Relaxed point defects in Cu2WMoO8 (C2/m)

Each is one defect in a periodic cell, named by the atoms that it adds and removes. Nearby atoms may have rearranged, and its site needn't be the most stable one. Unless it was free, the lattice is the bulk crystal's, which may come from another functional.

One O vacancy (Cu16Mo8O63W8, net moment 12.3 μB), relaxed in r2SCAN:
95
Lattice="-8.328 0 -6.5045 2.0657 -9.5011 -6.482 -2.0657 -9.5011 6.482" pbc="T T T"
O -4.02 -9.61 -10.622
O -6.091 -10.49 -9.055
O -6.157 -7.802 -9.032
Cu -4.645 -9.233 -8.859
O -3.206 -7.809 -8.541
O -2.239 -11.079 -8.304
O -7.536 -3.22 -8.252
O -4.571 -12.408 -7.264
Mo -0.287 -9.988 -7.25
Mo -5.463 -13.913 -7.189
Mo -5.396 -4.502 -7.151
O -4.611 -9.151 -6.864
O 0.764 -8.842 -6.598
Cu -3.097 -11.344 -6.538
Cu -3.313 -7.635 -6.549
O -4.383 -5.717 -6.482
Cu -8.243 -2.99 -6.476
O -4.479 -15.07 -6.423
O -1.713 -6.54 -6.443
O -7.003 -7.701 -6.259
O -2.036 -13.268 -6.17
O -7.036 -17.152 -6.075
O -6.926 -13.721 -6.054
O -7.082 -10.531 -6.071
O -1.679 -9.965 -6.088
O -6.89 -4.423 -6.056
Mo -6.118 -9.135 -5.814
O -3.807 -11.277 -4.739
O -3.163 -8.069 -4.696
O -8.482 -15.396 -4.615
O -8.359 -6.068 -4.606
O -8.762 -2.915 -4.631
Cu -7.038 -14.186 -4.16
Cu -1.751 -9.323 -4.214
O -0.55 -14.505 -4.059
O -5.684 -9.024 -4.067
O -0.094 -7.92 -4.096
O -0.688 -5.157 -4.095
Cu -6.931 -4.837 -4.133
O -5.219 -6.238 -3.924
O -5.341 -13.474 -3.652
O -0.452 -10.635 -3.657
O -5.635 -3.491 -3.638
W -4.11 -12.247 -3.273
W 0.969 -6.816 -3.28
W -4.114 -2.672 -3.265
W 0.988 -11.542 -3.192
W -4.147 -7.411 -3.235
W -9.285 -6.833 -3.189
W -9.2 -11.563 -3.087
W -3.728 -17.206 -2.988
O -7.687 -10.713 -2.751
O -2.832 -3.798 -2.832
O -2.915 -15.729 -2.654
O -2.607 -13.006 -2.745
O -2.705 -9.29 -2.507
O -7.664 -14.487 -2.386
O -8.21 -7.96 -2.438
O -2.978 -6.476 -2.361
O -7.811 -5.081 -2.368
Cu -1.267 -14.301 -2.271
Cu -6.484 -9.342 -2.28
Cu -1.463 -5.018 -2.303
O -4.7 -11.194 -1.95
O 0.074 -15.64 -1.793
O 0.569 -12.659 -1.836
O -5.131 -8.091 -1.79
O 0.04 -6.131 -1.838
Mo -2.321 -9.653 -0.785
O -1.54 -2.019 -0.657
O -1.412 -11.138 -0.615
O -6.652 -12.468 -0.519
O -1.479 -14.371 -0.29
O -6.743 -9.294 -0.288
O -1.579 -5.042 -0.277
O -1.356 -8.35 -0.228
Cu -5.168 -11.271 -0.058
O -9.334 -10.46 -0.062
Cu -0.006 -12.337 0.016
Cu -5.466 -7.775 0.022
Cu -0.112 -6.413 0.039
Cu -0.03 -15.785 0.068
O -4.046 -13.199 0.264
O -3.84 -9.794 0.281
O -3.974 -6.624 0.428
Mo -3.054 -14.55 0.619
Mo -8.347 -9.227 0.621
Mo -3.115 -5.116 0.711
O -5.615 -11.227 1.833
O -6.145 -7.755 1.776
O -0.644 -12.416 1.864
Cu -3.085 -9.421 1.971
O -2.122 -7.826 2.469
O -2.258 -10.479 3.328
O -4.69 -9.103 3.977
